Relaxed structures: amorphous Si90Al10 oxynitride with 20% N

A learned potential made each cell by melting and quenching, and DFT then relaxed it at 0 K.

A cell of the glass, with its volume free (Al3N13O51Si33), relaxed in r2SCAN+rVV10:
100
Lattice="11.2475 0 0 0 11.2475 0 0 0 11.2475" pbc="T T T"
O 3.106 2.128 0.174
O 10.86 7.187 0.323
O 7.137 4.063 0.429
Si 1.849 1.315 0.796
O 0.561 2.281 0.792
O 5.444 5.899 0.793
Si 7.027 8.669 0.848
O 3.938 10.231 0.798
Si 8.168 2.941 0.905
Si 6.342 0.415 0.959
O 7.428 1.546 1.134
N 10.61 9.817 1.079
O 7.105 10.264 1.087
O 8.486 8.007 1.176
O 3.489 7.483 1.252
Si 10.062 8.142 1.313
Si 4.876 6.929 1.88
O 5.986 8.108 1.983
O 5.216 0.612 2.142
Si 3.835 11.019 2.215
N 2.293 0.64 2.293
O 8.806 3.221 2.405
O 9.987 0.985 2.616
Si 10.213 10.65 2.599
O 10.681 7.719 2.743
O 4.468 6.266 3.273
O 8.827 10.048 3.258
Si 8.918 1.958 3.44
N 0.309 10.141 3.635
N 3.458 10.108 3.608
Si 1.847 10.936 3.696
O 7.478 1.256 3.786
O 5.731 3.222 4.078
Si 10.994 8.548 4.081
O 6.692 5.505 4.557
Si 6.195 1.803 4.654
Si 5.181 6.101 4.713
O 5.171 0.56 4.93
O 9.553 2.21 4.923
Si 8.399 9.737 4.856
N 9.516 8.498 5.034
Si 3.895 10.862 5.089
N 2.323 0.339 5.236
O 0.552 7.677 5.204
O 5.003 7.559 5.394
O 6.878 9.35 5.365
Si 6.193 4.169 5.536
O 4.675 4.918 5.734
O 8.719 11.058 5.722
Si 9.568 1.117 6.174
N 6.555 2.513 6.178
Si 10.424 7.686 6.164
O 11.095 0.655 6.323
Si 5.685 8.692 6.273
O 4.281 9.806 6.391
Si 1.416 0.717 6.634
O 9.961 6.221 6.65
O 7.041 4.906 6.89
O 1.698 2.208 7.227
O 10.676 8.647 7.415
N 8.866 1.659 7.62
Si 7.155 1.876 7.602
O 0.353 4.395 7.616
O 1.859 10.891 7.705
O 5.973 8.271 7.777
Al 3.048 9.674 7.889
Si 10.466 5.487 7.985
O 6.27 0.601 8.16
O 1.984 8.319 8.233
Si 1.161 3.204 8.337
Si 7.36 4.735 8.413
O 9.141 4.618 8.578
Si 0.418 8.241 8.609
O 7.233 3.088 8.826
O 4.185 1.844 9.027
Al 9.187 2.737 9.059
N 11.158 6.614 9.055
Si 5.076 0.493 9.274
O 11.185 2.599 9.336
N 4.016 10.38 9.312
O 2.327 3.637 9.364
Al 5.852 7.47 9.356
N 6.573 5.707 9.522
O 11.161 9.299 9.754
O 4.16 7.412 9.868
Si 3.61 2.92 10.084
O 4.724 3.966 10.511
Si 0.353 6.129 10.631
O 6.64 8.386 10.587
O 5.719 0.64 10.739
Si 3.066 10.291 10.698
O 1.944 6.243 10.804
N 9.292 2.71 10.905
Si 5.988 4.898 10.925
O 2.12 8.875 10.896
Si 10.907 3.054 10.967
O 11.202 4.632 11.015
Si 3.029 7.403 10.966
N 1.603 11.227 10.964
Si 0.536 9.908 11.086

A cell of the glass, with its volume free (Al4N12O50Si31), relaxed in r2SCAN+rVV10:
97
Lattice="10.7314 0 0 0 10.7314 0 0 0 10.7314" pbc="T T T"
Si 10.091 7.726 0.031
O 8.637 6.977 0.072
Si 8.193 5.364 0.327
Si 7.775 0.029 0.613
O 1.126 10.053 0.599
O 3.48 4.742 0.675
O 7.371 1.595 0.956
O 9.305 10.705 1.2
O 0.861 2.111 1.437
Si 6.077 8.293 1.392
O 10.287 8.277 1.549
O 5.502 3.478 1.643
O 6.935 9.682 1.554
Si 10.602 9.86 1.634
O 8.129 4.925 1.88
O 5.216 0.884 1.993
Si 6.255 2.104 1.979
Si 4.006 3.994 2.025
N 6.401 6.973 2.228
O 4.568 8.856 2.264
O 3.11 2.681 2.398
O 3.048 10.7 2.661
O 2.322 7.02 2.835
Si 1.597 2.436 2.867
Si 7.453 5.992 2.942
Si 4.624 10.465 2.877
O 0.421 10.219 3.101
Si 3.622 7.911 3.323
O 6.758 2.261 3.543
N 3.852 4.76 3.55
N 1.011 3.816 3.739
O 8.748 6.63 3.67
Si 1.906 10.315 3.73
O 8.963 3.512 4.16
N 6.628 5.031 4.171
O 4.655 7.16 4.296
Si 1.569 7.341 4.347
O 5.351 10.266 4.319
N 1.82 1.265 4.369
Si 7.374 3.528 4.424
N 2.507 8.844 4.366
Si 2.42 4.571 4.523
Si 5.018 5.563 4.528
O 0.079 7.561 4.784
Si 10.415 3.664 4.857
O 8.772 8.998 4.878
Si 9.192 7.458 4.953
O 8.126 0.701 5.134
O 4.669 1.775 5.209
O 2.054 6.016 5.165
Al 6.384 1.103 5.276
Si 3.17 1.942 5.601
O 2.7 3.487 5.713
O 10.343 4.959 5.791
Si 9.02 10.303 5.784
O 10.666 10.573 5.839
Si 0.869 1.13 5.925
O 10.655 2.436 5.913
O 6.973 2.86 5.874
O 6.409 8.239 6.028
Al 5.243 9.489 6.01
O 4.587 5.252 6.059
N 8.567 6.745 6.418
O 6.13 0.102 6.751
N 2.346 1.059 6.835
O 3.757 9.452 6.874
Si 9.407 5.397 7.037
Si 7.073 7.312 7.119
O 8.782 9.981 7.356
Si 7.121 3.223 7.515
O 8.339 4.275 7.513
Si 4.875 5.152 7.671
O 5.667 3.768 7.885
Si 3.204 10.598 7.876
N 5.875 6.46 7.97
O 10.419 5.649 8.255
O 7.292 1.915 8.355
Al 6.223 0.531 8.5
O 7.659 8.01 8.575
O 4.453 0.463 8.731
O 3.601 4.88 8.718
Si 8.555 9.424 8.842
O 1.974 9.959 8.778
Al 6.437 6.933 9.632
N 10.092 9.092 9.621
O 0.489 1.171 9.7
N 7.499 10.406 9.714
Si 0.017 5.15 9.765
Si 0.735 10.253 9.76
N 1.199 3.983 9.962
Si 2.936 4.092 9.99
O 2.933 2.428 10.267
O 6.813 5.354 10.279
O 9.401 4.509 10.404
Si 1.282 2.336 10.546
O 0.45 6.56 10.486
O 5.617 8.087 10.607

A cell of the glass, with its volume free (Al3N13O51Si33), relaxed in r2SCAN+rVV10:
100
Lattice="10.7665 0 0 0 10.7665 0 0 0 10.7665" pbc="T T T"
Si 9.55 0.323 0.12
O 1.483 9.185 0.054
O 9.524 9.488 0.066
O 8.928 3.042 0.204
O 1.891 4.293 0.225
O 0.223 0.883 0.641
Si 7.632 2.229 0.76
Si 1.385 7.687 0.795
O 8 7.541 0.913
O 8.285 0.772 1.043
N 4.411 3.694 1.039
Si 7.984 5.942 1.038
N 2.941 7.306 1.168
Si 2.707 3.782 1.532
O 2.853 0.235 1.582
O 6.581 5.446 1.709
Si 1.367 0.886 1.801
O 9.378 5.506 1.815
O 1.841 2.444 2.049
Si 5.769 4.089 2.136
N 7.068 2.922 2.152
N 0.305 7.815 2.167
O 5.342 0.998 2.31
Si 3.757 7.991 2.38
O 4.649 9.352 2.455
Si 4.087 0.072 2.647
O 2.553 4.86 2.732
Si 10.246 6.42 2.822
O 0.723 10.581 2.935
O 4.789 6.998 3.161
Si 6.164 2.017 3.255
Si 0.869 8.989 3.278
O 2.527 8.686 3.516
N 5.272 3.424 3.677
O 9.176 7.039 3.923
O 3.632 0.568 4.163
N 0.445 5.681 4.186
Si 2.149 5.246 4.268
O 6.88 1.216 4.442
Si 4.649 6.813 4.753
N 0.557 8.407 4.905
N 2.953 6.624 4.969
O 9.383 1.054 5.064
N 3.002 3.918 5.125
Si 10.279 6.877 5.116
Si 4.763 3.983 5.191
O 5.403 5.492 5.192
O 1.068 1.708 5.306
Si 2.275 8.173 5.296
Si 7.965 1.733 5.504
O 5.091 8.091 5.591
O 8.006 3.331 5.681
Si 3.743 0.171 5.751
O 2.855 9.579 5.917
Si 2.207 2.704 5.98
Si 10.625 0.963 6.073
O 5.29 10.574 6.087
O 5.458 3.403 6.533
Si 5.829 9.126 6.608
N 9.791 7.135 6.677
O 7.349 8.657 6.684
N 3.163 1.476 6.787
Al 0.125 8.622 6.773
O 1.287 3.67 6.938
O 0.045 10.35 6.866
O 7.751 1.055 7.016
Al 7.059 4.005 7.023
O 1.755 7.656 6.953
O 10.165 2.038 7.397
Al 8.157 7.315 7.467
O 6.89 5.821 7.612
O 4.213 6.307 7.667
Si 2.725 6.854 8.061
O 5.23 9.106 8.114
Si 8.609 1.757 8.182
Si 0.494 3.1 8.2
N 8.075 3.326 8.44
Si 2.939 1.404 8.521
Si 5.514 5.941 8.605
O 1.99 5.582 8.695
O 1.519 2.11 8.935
O 2.731 10.649 8.979
O 8.641 7.761 9.058
O 2.891 8.013 9.11
N 10.56 4.254 9.233
O 5.326 4.504 9.314
O 9.152 0.838 9.373
O 4.032 2.2 9.405
Si 8.904 4.067 9.715
O 5.708 7.128 9.69
Si 5.559 8.774 9.658
Si 1.056 5.208 9.966
Si 2.856 9.373 9.958
Si 5.006 3.181 10.238
O 6.943 9.404 10.184
O 8.13 5.358 10.289
Si 8.296 8.518 10.411
O 6.393 2.338 10.452
O 4.377 9.438 10.539
O 0.566 6.588 10.636

A cell of the glass, with its volume free (Al4N12O50Si31), relaxed in r2SCAN+rVV10:
97
Lattice="10.6826 0 0 0 10.6826 0 0 0 10.6826" pbc="T T T"
Si 8.461 3.12 0.034
O 2.638 5.184 0.041
Al 0.863 5.78 0.219
O 5.787 9.555 0.186
O 9.71 5.76 0.449
O 7.771 7.629 0.75
Si 7.469 9.217 0.754
O 7.311 3.84 0.91
Si 4.19 10.027 0.896
O 9.748 3.014 1.004
Si 5.751 4.194 1.163
O 4.517 0.892 1.285
O 1.074 9.435 1.414
O 5.612 5.753 1.607
O 0.827 4.806 1.737
O 2.663 2.655 2.032
O 7.935 10.013 2.043
Si 10.121 4 2.219
Si 4.131 2.032 2.379
O 5.197 3.241 2.357
N 3.576 9.328 2.37
Si 1.788 3.811 2.704
Si 1.864 9.244 2.813
O 8.96 4.86 2.875
Si 5.788 6.576 3.021
N 6.204 8.277 3.065
O 0.39 3.195 3.324
O 2.659 4.882 3.477
Si 4.606 8.648 3.603
Al 7.311 9.63 3.649
N 4.271 6.97 3.713
O 1.18 10.448 3.695
O 4.042 1.392 3.848
O 7.578 2.902 3.783
N 1.676 7.747 3.765
O 6.674 5.539 3.915
Si 7.869 4.47 4.002
O 6.525 0.623 4.081
O 9.184 0.767 4.135
Si 2.776 6.379 4.088
Si 7.845 1.556 4.626
Si 10.554 10.632 4.666
O 10.316 6.257 4.788
N 10.001 8.99 4.841
Si 0.396 7.689 4.922
Si 4.987 0.671 4.952
N 4.527 9.668 5.035
O 7.545 9.565 5.417
O 8.503 4.549 5.472
O 2.619 6.046 5.663
O 0.283 0.601 6.028
Si 9.312 5.833 6.011
Si 8.789 8.79 6.05
O 7.788 1.876 6.221
N 8.296 7.177 6.278
N 5.121 1.388 6.4
O 5.49 7.594 6.375
O 0.778 7.609 6.539
Si 4.515 8.88 6.565
Si 2.224 6.978 6.913
O 3.073 8.34 6.969
Si 6.467 1.793 7.215
Si 6.824 7.07 7.156
O 10.05 5.315 7.334
O 6.776 5.466 7.411
O 9.273 9.343 7.501
Al 0.518 1.17 7.622
O 0.41 2.899 7.576
O 4.699 9.812 8.027
O 2.097 0.5 8.086
O 2.474 6.123 8.219
O 7.028 0.536 8.305
N 6.202 3.115 8.347
Si 10.298 4.048 8.309
O 6.756 8.06 8.426
O 3.348 3.656 8.55
Si 7.241 4.501 8.633
O 9.789 0.952 8.704
Si 3.406 0.087 8.847
Si 9.526 8.911 9.038
Al 6.316 9.621 8.979
N 8.777 3.761 9.105
Si 4.685 2.94 9.153
Si 2.454 4.836 9.2
Si 8.386 0.672 9.335
O 4.352 1.343 9.304
O 9.276 7.345 9.251
O 0.757 4.616 9.388
O 0.312 9.411 9.53
O 7.24 5.661 9.826
N 8.223 9.743 9.936
N 3.052 9.81 10.277
Si 8.49 6.54 10.442
O 7.898 1.62 10.524
O 4.938 3.73 10.54
O 1.403 7.394 10.635
Si 1.48 8.968 10.587

A cell of the glass, with its volume free (Al4N14O53Si34), relaxed in r2SCAN+rVV10:
105
Lattice="11.2721 0 0 0 11.2721 0 0 0 11.2721" pbc="T T T"
O 1.324 9.646 0.339
N 8.988 9.559 0.558
O 9.764 0.874 0.813
N 4.486 1.351 0.755
O 10.716 7.569 0.802
Al 1.106 8.016 0.892
Si 9.867 4.169 0.979
O 4.113 7.861 0.971
N 6.256 10.405 1.002
O 0.2 4.433 1.09
Si 4.759 9.447 1.131
Si 2.814 1.306 1.378
O 7.32 1.686 1.477
O 9.09 5.427 1.525
Si 5.945 0.812 1.603
N 6.529 5.823 1.653
Si 9.736 8.474 1.7
Si 8.903 1.547 2.01
N 1.793 2.455 2.052
N 9.893 2.932 2.22
Si 0.362 3.375 2.333
O 2.859 0.168 2.525
Si 7.985 6.151 2.46
N 1.902 7.809 2.556
Si 3.582 7.812 2.667
O 3.766 4.081 2.811
N 8.658 7.735 2.77
O 10.802 9.17 2.754
N 4.376 9.363 2.795
Al 5.151 5.147 2.892
O 5.427 0.573 3.114
O 8.759 0.449 3.177
O 4.351 6.641 3.382
Si 4.119 10.907 3.449
Si 2.532 3.32 3.452
Si 0.641 8.268 3.608
N 0.99 4.125 3.768
O 6.136 4.241 4.014
N 8.291 5.751 4.102
N 11.042 6.831 4.193
Si 9.315 7.098 4.306
O 2.891 2.264 4.617
O 1.131 9.474 4.606
Si 9.058 0.301 4.751
O 10.68 0.4 4.865
Si 0.4 5.325 4.895
Si 7.14 4.942 5.026
O 3.834 11.074 5.001
O 8.717 10.138 5.412
O 8.117 1.393 5.463
Si 0.504 10.669 5.535
Si 3.049 1.064 5.707
O 1.664 5.841 5.776
O 9.194 7.745 5.809
O 10.577 4.6 5.935
O 6.306 5.983 5.93
O 7.985 4.023 6.039
O 1.63 0.381 6.103
Si 9.445 9.184 6.511
O 3.907 6.614 6.721
N 11.032 9.8 6.841
Si 9.357 4.04 6.882
O 3.779 1.605 6.97
Si 7.843 1.729 7.042
Si 2.339 6.693 6.971
O 1.954 8.275 7.028
Si 5.411 6.301 7.194
O 6.462 2.341 7.533
O 9.262 2.495 7.46
O 7.743 0.215 7.698
O 6.141 7.606 7.858
Si 0.923 9.142 7.929
O 8.741 9.154 7.981
Al 4.918 1.891 8.194
O 9.179 4.975 8.195
O 5.33 5.156 8.309
O 1.789 6.074 8.387
Si 7.829 10.269 8.68
O 1.746 10.211 8.9
O 0.195 8.112 8.964
O 4.835 0.462 9.267
Si 5.71 8.095 9.323
O 4.29 3.004 9.36
O 4.101 8.129 9.401
Si 0.816 6.708 9.521
Si 4.846 4.44 9.701
N 6.737 9.417 9.691
Si 9.373 5.184 9.774
O 10.871 5.779 9.928
O 8.35 11.101 10.127
O 11.025 11.082 10.171
O 8.203 6.1 10.429
Si 1.309 10.648 10.401
O 3.804 5.34 10.529
Si 4.099 0.398 10.643
O 6.209 4.401 10.621
O 5.95 7.094 10.615
O 9.404 3.836 10.727
Al 3.63 7.023 10.667
O 1.812 7.082 10.802
O 2.344 0.69 10.954
Si 9.733 10.928 11.091
Si 6.775 5.793 11.22
Si 7.435 9.933 11.173
O 3.972 10.119 11.162

A cell of the glass, with its volume free (Al4N12O50Si31), relaxed in r2SCAN+rVV10:
97
Lattice="10.8197 0 0 0 10.8197 0 0 0 10.8197" pbc="T T T"
O 7.012 6.197 0.013
Si 7.829 7.662 0.019
N 7.756 0.144 0.138
O 4.892 2.238 0.126
N 0.445 0.349 0.563
Si 10.568 1.896 0.714
O 3.005 0.547 0.972
O 3.195 6.589 1.042
O 0.693 3.128 1.154
O 9.449 5.089 1.308
Si 4.274 1.427 1.383
Si 6.988 0.003 1.524
Si 0.22 4.688 1.504
O 7.559 8.16 1.557
N 5.401 0.269 1.959
Si 10.702 10.655 2.08
O 9.85 1.357 2.232
O 9.912 9.272 2.212
O 3.903 2.447 2.559
N 1.325 5.519 2.627
Si 2.618 6.706 2.568
Si 8.431 8.83 2.71
O 7.705 10.304 2.883
O 2.08 8.211 3.055
O 10.32 3.918 3.27
O 0.943 10.642 3.279
O 5.402 8.793 3.418
Si 4.979 10.361 3.463
O 3.93 6.525 3.602
Al 9.389 2.464 3.673
O 7.66 2.255 3.83
O 3.387 10.481 3.751
Si 2.026 9.603 3.918
Si 0.793 4.609 4.018
O 8.476 7.944 4.031
Al 3.255 2.656 4.089
O 1.848 3.482 4.403
Si 4.931 7.57 4.406
O 5.634 0.504 4.569
Si 6.954 1.348 4.963
O 6.289 6.93 5.063
O 10.105 2.09 5.191
O 0.397 5.455 5.297
O 7.965 0.199 5.441
Si 7.842 7.355 5.418
O 4.127 2.461 5.507
O 4.047 8.385 5.494
O 1.621 9.536 5.492
O 8.77 6.145 6.006
O 10.601 7.892 5.968
N 6.636 2.22 6.448
Si 10.384 6.335 6.368
Si 10.6 1.333 6.478
O 7.965 8.579 6.49
Si 0.403 9.246 6.542
N 10.104 10.521 6.567
Si 5.074 2.892 6.697
Si 8.425 10.103 6.686
O 1.306 1.534 6.849
Si 4.005 9.115 6.958
O 4.821 4.481 7.071
O 3.661 10.676 7.063
O 5.428 8.7 7.607
O 9.206 2.277 7.728
Al 2.77 1.188 7.771
Si 7.607 1.675 7.778
O 0.19 6.061 7.802
O 2.933 8.249 7.787
N 7.743 0.001 8.064
O 0.643 9.098 8.148
N 4.306 2.415 8.261
O 6.677 6.404 8.281
Si 4.347 4.221 8.65
O 0.375 3.622 8.672
Si 5.854 7.723 8.815
Si 9.684 3.315 9.044
Al 1.16 5.185 9
Si 1.869 8.489 8.968
O 6.884 2.271 9.094
O 2.13 1.071 9.361
N 8.684 4.675 9.428
N 3.029 4.933 9.376
O 5.466 0.13 9.451
Si 5.374 1.738 9.493
O 5.697 4.41 9.541
Si 7.062 5.312 9.463
Si 7.028 10.315 9.588
O 1.83 7.033 9.676
O 4.557 7.221 9.693
N 6.888 8.644 9.78
Si 3.28 6.409 10.242
O 2.26 9.424 10.221
O 9.595 2.324 10.35
N 9.392 7.386 10.415
Si 1.971 0.142 10.628
Si 9.562 5.778 10.604
O 0.396 5.293 10.674
